Relaxed structures from a DFT study of SiH3 adsorbed on Si(100)-(2×1), with one H on each dimer atom

They can include metastable forms and reference structures, such as a clean host or a free molecule. Learned potentials proposed many of the starting structures, and made any amorphous part.

A slab (H27Si57, net moment 1 μB), relaxed in r2SCAN+rVV10 with the first 32 atoms held:
84
Lattice="10.8715 0 0 0 10.8715 0 0 0 27" pbc="T T F"
H 0.806 0.806 5.006
H 6.239 0.804 5
H 1.912 1.912 5.006
H 7.35 1.914 5
H 3.524 3.524 5.006
H 8.957 3.522 5
H 4.63 4.63 5.006
H 10.068 4.632 5
H 0.804 6.239 5
H 6.242 6.242 5.006
H 7.348 7.348 5.006
H 1.914 7.35 5
H 3.522 8.957 5
H 8.959 8.959 5.006
H 4.632 10.068 5
H 10.066 10.066 5.006
Si 0 0 5.928
Si 5.436 0 5.928
Si 2.718 2.718 5.928
Si 8.154 2.718 5.928
Si 0 5.436 5.928
Si 5.436 5.436 5.928
Si 2.718 8.154 5.928
Si 8.154 8.154 5.928
Si 4.077 1.359 7.287
Si 9.513 1.359 7.287
Si 1.359 4.077 7.287
Si 6.795 4.077 7.287
Si 4.077 6.795 7.287
Si 9.513 6.795 7.287
Si 1.359 9.513 7.287
Si 6.795 9.513 7.287
Si 8.147 0.017 8.644
Si 5.444 2.7 8.641
Si 10.847 2.743 8.645
Si 2.702 5.443 8.644
Si 8.177 5.413 8.644
Si 0.018 8.146 8.641
Si 5.412 8.178 8.644
Si 2.744 10.846 8.646
Si 1.359 1.36 9.917
Si 6.795 6.795 9.918
Si 6.791 1.356 10.045
Si 4.058 4.053 9.954
Si 1.362 6.798 10.044
Si 9.536 9.532 9.954
Si 9.511 4.078 10.086
Si 4.079 9.511 10.089
Si 5.431 5.434 11.234
Si 8.156 8.159 11.234
Si 0.036 0.032 11.287
Si 2.686 2.683 11.287
Si 5.459 0.011 11.462
Si 8.121 2.713 11.453
Si 0.005 5.469 11.453
Si 2.708 8.13 11.462
Si 9.54 1.296 12.721
Si 4.029 1.411 12.738
Si 1.423 4.05 12.721
Si 6.713 4.149 12.72
Si 4.152 6.718 12.724
Si 9.44 6.876 12.72
Si 6.872 9.438 12.724
Si 1.308 9.56 12.737
Si 7.654 5.936 13.933
Si 5.95 7.64 13.938
Si 0.08 2.639 13.978
Si 4.93 3.224 13.952
Si 3.229 4.933 13.954
Si 10.366 8.659 13.951
Si 8.657 10.36 13.954
Si 2.798 10.791 14.079
H 3.818 9.772 14.497
H 10.279 3.311 15.13
H 5.313 2.858 15.348
H 2.853 5.311 15.348
H 8.03 5.56 15.328
H 5.587 8.002 15.339
H 10.732 8.276 15.348
H 8.279 10.737 15.349
Si 1.943 0.765 16.097
H 0.485 0.51 16.24
H 2.202 2.221 16.251
H 2.636 0.061 17.214

A slab (H27Si57, net moment 1 μB), relaxed in r2SCAN+rVV10 with the first 32 atoms held:
84
Lattice="10.8715 0 0 0 10.8715 0 0 0 27" pbc="T T F"
H 0.806 0.806 5.006
H 6.239 0.804 5
H 1.912 1.912 5.006
H 7.35 1.914 5
H 3.524 3.524 5.006
H 8.957 3.522 5
H 4.63 4.63 5.006
H 10.068 4.632 5
H 0.804 6.239 5
H 6.242 6.242 5.006
H 7.348 7.348 5.006
H 1.914 7.35 5
H 3.522 8.957 5
H 8.959 8.959 5.006
H 4.632 10.068 5
H 10.066 10.066 5.006
Si 0 0 5.928
Si 5.436 0 5.928
Si 2.718 2.718 5.928
Si 8.154 2.718 5.928
Si 0 5.436 5.928
Si 5.436 5.436 5.928
Si 2.718 8.154 5.928
Si 8.154 8.154 5.928
Si 4.077 1.359 7.287
Si 9.513 1.359 7.287
Si 1.359 4.077 7.287
Si 6.795 4.077 7.287
Si 4.077 6.795 7.287
Si 9.513 6.795 7.287
Si 1.359 9.513 7.287
Si 6.795 9.513 7.287
Si 8.131 0.024 8.644
Si 5.46 2.695 8.645
Si 10.848 2.741 8.643
Si 8.176 5.413 8.644
Si 2.697 5.457 8.645
Si 0.024 8.13 8.644
Si 5.412 8.178 8.641
Si 2.741 10.85 8.644
Si 1.357 1.36 9.918
Si 4.079 4.075 9.922
Si 6.795 6.798 9.916
Si 9.514 9.514 9.917
Si 6.796 1.359 10.085
Si 9.51 4.074 10.082
Si 1.36 6.793 10.084
Si 4.078 9.515 10.082
Si -0.001 0.001 11.234
Si 2.717 2.719 11.238
Si 5.435 5.439 11.236
Si 8.155 8.155 11.23
Si 8.157 2.713 11.489
Si 10.868 5.431 11.48
Si 2.721 8.157 11.481
Si 5.441 10.869 11.485
Si 9.591 1.278 12.735
Si 4.002 1.424 12.726
Si 1.427 3.999 12.726
Si 6.727 4.155 12.725
Si 4.154 6.726 12.724
Si 9.436 6.867 12.717
Si 6.875 9.433 12.728
Si 1.286 9.589 12.72
Si 2.21 0.503 13.948
Si 4.903 3.251 13.88
Si 3.211 4.942 13.938
Si 7.65 5.947 13.945
Si 5.945 7.647 13.947
Si 10.376 8.647 13.934
Si 8.675 10.346 13.941
Si 0.508 2.208 13.951
H 7.958 2.598 15.216
H 2.589 0.122 15.34
H 0.134 2.585 15.346
H 2.841 5.314 15.335
H 8.036 5.576 15.339
H 5.568 8.026 15.341
H 10.752 8.269 15.329
H 8.317 10.691 15.349
H 6.231 1.274 16.287
Si 7.264 2.316 16.498
H 6.63 3.56 16.996
H 8.26 1.832 17.486
